Relaxed structures: P63/m AcCl3(10-10) on R-3c Al2O3(01-12)

2 cells of AcCl3(10-10) on 3 of Al2O3(01-12), with [0001] along [2-1-10]; the film is strained by +4.3% and +0.8% in the plane and −3.8% along its normal. The learned potential PET-MAD placed the film on the substrate, for up to three pairs of terminations. DFT then relaxed up to 6 Å on each side of the interface, with the rest of the substrate held and the rest of the film rigid, and the same atoms of each slab alone.

The interface (12 Ac, 60 Al, 36 Cl and 90 O atoms), relaxed in r2SCAN+rVV10:
198
Lattice="4.7491 0 0 0 15.3436 0 0 0 48" pbc="T T F"
O 3.141 1.017 6.548
O 3.983 3.575 6.549
O 3.141 6.132 6.548
O 3.983 8.689 6.549
O 3.141 11.246 6.548
O 3.983 13.803 6.549
Al 4.614 0.123 6.956
Al 2.51 2.68 6.956
Al 4.614 5.237 6.956
Al 2.51 7.795 6.956
Al 4.614 10.352 6.956
Al 2.51 12.909 6.956
O 0.93 1.597 7.462
O 1.445 4.154 7.462
O 0.93 6.712 7.462
O 1.445 9.268 7.462
O 0.93 11.826 7.462
O 1.445 14.383 7.462
Al 2.357 0.474 8.237
Al 0.019 3.032 8.238
Al 2.357 5.589 8.237
Al 0.019 8.146 8.238
Al 2.357 10.703 8.237
Al 0.019 13.261 8.238
O 3.11 2.291 8.687
O 4.014 4.849 8.688
O 3.11 7.406 8.687
O 4.014 9.964 8.688
O 3.11 12.521 8.687
O 4.014 15.078 8.688
O 1.638 0.562 9.963
O 0.736 3.118 9.964
O 1.638 5.676 9.963
O 0.736 8.232 9.964
O 1.638 10.791 9.963
O 0.736 13.347 9.964
Al 2.376 2.348 10.349
Al 2.376 7.463 10.349
Al 2.376 12.577 10.349
Al 4.748 4.905 10.35
Al 4.748 10.02 10.35
Al 4.748 15.134 10.35
O 3.829 1.233 11.057
O 3.295 3.791 11.057
O 3.829 6.348 11.057
O 3.295 8.905 11.057
O 3.829 11.462 11.057
O 3.295 14.02 11.057
Al 2.375 0.119 11.765
Al 0 2.676 11.765
Al 2.375 5.233 11.765
Al 0 7.79 11.765
Al 2.375 10.348 11.765
Al 0 12.905 11.765
O 1.647 1.909 12.12
O 0.727 4.466 12.12
O 1.647 7.023 12.12
O 0.727 9.58 12.12
O 1.647 12.138 12.12
O 0.727 14.695 12.12
O 3.102 0.206 13.466
O 4.022 2.763 13.466
O 3.102 5.32 13.466
O 4.022 7.878 13.466
O 3.102 10.435 13.466
O 4.022 12.992 13.466
Al 2.375 1.996 13.821
Al 0 4.553 13.821
Al 2.375 7.11 13.821
Al 0 9.668 13.821
Al 2.375 12.225 13.821
Al 0 14.782 13.821
O 0.92 0.881 14.529
O 1.454 3.438 14.529
O 0.92 5.996 14.529
O 1.454 8.553 14.529
O 0.92 11.11 14.529
O 1.454 13.667 14.529
Al 0 2.323 15.237
Al 2.375 4.881 15.237
Al 0 7.438 15.237
Al 2.375 9.995 15.237
Al 0 12.552 15.237
Al 2.375 15.11 15.237
O 3.102 1.556 15.592
O 4.022 4.114 15.592
O 3.102 6.671 15.592
O 4.022 9.228 15.592
O 3.102 11.785 15.592
O 4.022 14.343 15.592
O 0.727 2.411 16.938
O 1.647 4.968 16.938
O 0.727 7.525 16.938
O 1.647 10.082 16.938
O 0.727 12.64 16.938
O 1.647 15.197 16.938
Al 2.375 1.643 17.293
Al 0 4.201 17.293
Al 2.375 6.758 17.293
Al 0 9.315 17.293
Al 2.375 11.873 17.293
Al 0 14.43 17.293
O 3.827 0.526 17.995
O 3.297 3.082 17.991
O 3.833 5.647 17.992
O 3.296 8.198 17.995
O 3.826 10.753 17.991
O 3.291 13.319 17.992
Al 0 1.966 18.703
Al 2.376 4.527 18.699
Al 4.748 7.085 18.712
Al 2.375 9.638 18.703
Al 4.747 12.199 18.699
Al 2.376 14.757 18.712
O 1.645 1.203 19.08
O 0.739 3.745 19.08
O 1.647 6.327 19.086
O 0.729 8.875 19.08
O 1.636 11.417 19.08
O 0.728 13.999 19.086
O 3.13 4.583 20.343
O 3.993 12.255 20.343
O 4.032 1.997 20.395
O 4.018 7.189 20.416
O 3.091 9.669 20.395
O 3.107 14.861 20.415
Al 2.372 1.28 20.78
Al 0.023 3.848 20.794
Al 2.367 6.417 20.815
Al 0.002 8.952 20.78
Al 2.352 11.52 20.794
Al 0.008 14.088 20.815
O 0.957 5.268 21.487
O 1.417 12.94 21.488
O 0.983 0.198 21.58
O 1.489 2.71 21.57
O 1.391 7.87 21.578
O 0.885 10.382 21.57
Al 2.516 4.2 22.078
Al 4.608 11.872 22.078
Al 4.692 1.682 22.154
Al 4.684 6.715 22.17
Al 2.431 9.353 22.154
Al 2.441 14.387 22.169
O 4.007 3.333 22.471
O 3.153 5.863 22.463
O 3.116 11.005 22.471
O 3.973 13.535 22.464
O 3.287 0.705 22.745
O 3.837 8.376 22.744
Cl 0.97 6.332 24.206
Cl 1.404 14.004 24.205
Cl 1.129 2.075 24.829
Cl 1.245 9.747 24.829
Ac 3.647 0.088 25.272
Ac 3.476 7.76 25.272
Cl 3.425 4.733 25.707
Cl 3.699 12.405 25.707
Cl 1.137 7.017 27.273
Cl 1.237 14.689 27.273
Ac 1.119 3.996 27.441
Ac 1.256 11.668 27.44
Cl 3.526 1.992 27.573
Cl 3.598 9.664 27.573
Cl 3.561 5.151 29.021
Cl 3.561 12.823 29.021
Cl 1.189 2.684 30.153
Cl 1.189 10.356 30.153
Cl 1.185 5.891 31.465
Cl 1.185 13.563 31.465
Ac 3.561 3.904 31.725
Ac 3.561 11.576 31.725
Cl 3.559 0.885 31.996
Cl 3.559 8.556 31.996
Cl 1.187 3.131 33.52
Cl 1.187 10.802 33.52
Ac 1.188 0.103 33.789
Ac 1.188 7.775 33.789
Cl 3.559 5.784 34.044
Cl 3.559 13.455 34.044
Cl 3.561 1.315 35.359
Cl 3.561 8.987 35.359
Cl 1.189 6.52 36.49
Cl 1.189 14.192 36.49
Cl 1.186 2.028 37.707
Cl 1.186 9.7 37.707
Ac 3.556 0.036 38.032
Ac 3.556 7.708 38.032
Cl 3.565 4.681 38.132
Cl 3.565 12.353 38.132
Cl 1.189 6.937 39.818
Cl 1.189 14.609 39.818
Ac 1.19 3.966 39.942
Ac 1.19 11.638 39.942
Cl 3.559 1.903 40.319
Cl 3.559 9.575 40.319
Cl 3.561 4.898 41.577
Cl 3.561 12.57 41.577

The strained slab of P63/m AcCl3(10-10) alone (12 Ac and 36 Cl atoms), relaxed in r2SCAN+rVV10:
48
Lattice="4.7491 0 0 0 15.3436 0 0 0 30.72" pbc="T T F"
Cl 1.188 6.94 6.369
Cl 1.188 14.612 6.369
Cl 1.189 2.242 7.707
Cl 1.189 9.914 7.707
Ac 3.563 0.151 7.977
Ac 3.563 7.823 7.977
Cl 3.563 4.882 8.251
Cl 3.563 12.554 8.251
Cl 1.189 7.053 9.814
Cl 1.189 14.725 9.814
Ac 1.189 4.051 10.052
Ac 1.189 11.722 10.052
Cl 3.564 2.056 10.268
Cl 3.564 9.728 10.268
Cl 3.563 5.241 11.627
Cl 3.563 12.913 11.627
Cl 1.192 2.774 12.758
Cl 1.192 10.446 12.758
Cl 1.187 5.981 14.071
Cl 1.187 13.653 14.071
Ac 3.564 3.994 14.331
Ac 3.564 11.666 14.331
Cl 3.562 0.974 14.602
Cl 3.562 8.646 14.602
Cl 1.189 3.22 16.126
Cl 1.189 10.892 16.126
Ac 1.19 0.193 16.395
Ac 1.19 7.864 16.395
Cl 3.562 5.873 16.65
Cl 3.562 13.545 16.65
Cl 3.563 1.405 17.965
Cl 3.563 9.077 17.965
Cl 1.192 6.61 19.096
Cl 1.192 14.282 19.096
Cl 1.188 2.118 20.313
Cl 1.188 9.789 20.313
Ac 3.558 0.126 20.638
Ac 3.558 7.797 20.638
Cl 3.568 4.771 20.738
Cl 3.568 12.442 20.738
Cl 1.192 7.027 22.424
Cl 1.192 14.698 22.424
Ac 1.192 4.056 22.548
Ac 1.192 11.728 22.548
Cl 3.562 1.992 22.924
Cl 3.562 9.664 22.924
Cl 3.563 4.988 24.183
Cl 3.563 12.659 24.183
